Relaxed surfaces of Ba3Ta2O7 (I4/mmm)

Miller indices refer to the conventional cell with roughly a = 4.1 Å, c = 21.6 Å. A slab's termination, or an adsorbate's site, needn't be the most stable one. Unless it was free, the lattice is the bulk crystal's, which may come from another functional.

A (001) slab (3 Ba, 7 O and 2 Ta atoms), relaxed in RPBE:
12
Lattice="4.1448 0 0 0 4.1448 0 0 0 24.1431" pbc="T T F"
Ba 2.072 2.072 7.923
O 0 0 7.973
Ta 0 0 9.963
O 2.072 0 9.98
O 0 2.072 9.98
O 0 0 12.072
Ba 2.072 2.072 12.072
Ta 0 0 14.18
O 2.072 0 14.163
O 0 2.072 14.163
O 0 0 16.17
Ba 2.072 2.072 16.22

A (001) slab with H added as an adsorbate (12 Ba, 1 H, 28 O and 8 Ta atoms), relaxed in RPBE with the first 28 atoms held:
49
Lattice="8.2895 0 0 0 8.2895 0 0 0 24.1431" pbc="T T F"
O 0 0 6.723
O 4.145 0 6.723
Ba 2.072 2.072 6.673
Ba 6.217 2.072 6.673
O 0 4.145 6.723
O 4.145 4.145 6.723
Ba 2.072 6.217 6.673
Ba 6.217 6.217 6.673
Ta 0 0 8.713
O 2.072 0 8.73
Ta 4.145 0 8.713
O 6.217 0 8.73
O 0 2.072 8.73
O 4.145 2.072 8.73
Ta 0 4.145 8.713
O 2.072 4.145 8.73
Ta 4.145 4.145 8.713
O 6.217 4.145 8.73
O 0 6.217 8.73
O 4.145 6.217 8.73
O 0 0 10.822
O 4.145 0 10.822
Ba 2.072 2.072 10.822
Ba 6.217 2.072 10.822
O 0 4.145 10.822
O 4.145 4.145 10.822
Ba 2.072 6.217 10.822
Ba 6.217 6.217 10.822
O 6.218 4.145 12.818
O 6.217 0 12.92
O 4.149 2.071 12.909
O 8.287 2.07 12.909
Ta 4.154 4.145 12.912
Ta 8.282 4.145 12.912
O 4.149 6.218 12.91
O 8.287 6.218 12.91
O 2.073 8.289 12.898
Ta 0.026 0 12.955
Ta 4.121 0.001 12.955
O 2.073 4.145 12.97
Ba 6.222 2.081 14.919
O 4.298 4.14 14.881
O 8.136 4.142 14.881
Ba 6.221 6.206 14.92
O 4.162 8.287 14.936
O 8.269 8.285 14.935
Ba 2.076 6.078 15.15
Ba 2.079 2.247 15.16
H 2.078 4.166 16.95

A (001) slab with H added as an adsorbate (12 Ba, 1 H, 28 O and 8 Ta atoms), relaxed in RPBE with the first 28 atoms held:
49
Lattice="8.2895 0 0 0 8.2895 0 0 0 24.1431" pbc="T T F"
O 0 0 6.723
O 4.145 0 6.723
Ba 2.072 2.072 6.673
Ba 6.217 2.072 6.673
O 0 4.145 6.723
O 4.145 4.145 6.723
Ba 2.072 6.217 6.673
Ba 6.217 6.217 6.673
Ta 0 0 8.713
O 2.072 0 8.73
Ta 4.145 0 8.713
O 6.217 0 8.73
O 0 2.072 8.73
O 4.145 2.072 8.73
Ta 0 4.145 8.713
O 2.072 4.145 8.73
Ta 4.145 4.145 8.713
O 6.217 4.145 8.73
O 0 6.217 8.73
O 4.145 6.217 8.73
O 0 0 10.822
O 4.145 0 10.822
Ba 2.072 2.072 10.822
Ba 6.217 2.072 10.822
O 0 4.145 10.822
O 4.145 4.145 10.822
Ba 2.072 6.217 10.822
Ba 6.217 6.217 10.822
Ta 4.148 0.009 12.933
O 6.214 0.002 12.869
O 4.165 2.073 12.914
O 8.28 2.071 12.94
Ta 0.009 4.148 12.933
Ta 4.138 4.138 12.946
O 6.217 4.146 12.91
O 2.073 4.165 12.914
O 0.002 6.214 12.869
O 4.146 6.217 12.91
O 2.071 8.28 12.94
Ta 8.288 8.288 12.919
O 4.163 4.163 14.936
O 8.264 4.206 14.921
Ba 6.214 6.214 14.939
O 8.19 8.19 14.889
O 4.206 8.264 14.921
Ba 6.285 2.044 14.992
Ba 2.044 6.285 14.992
Ba 2.075 2.075 15.173
H 1.468 1.468 17.456
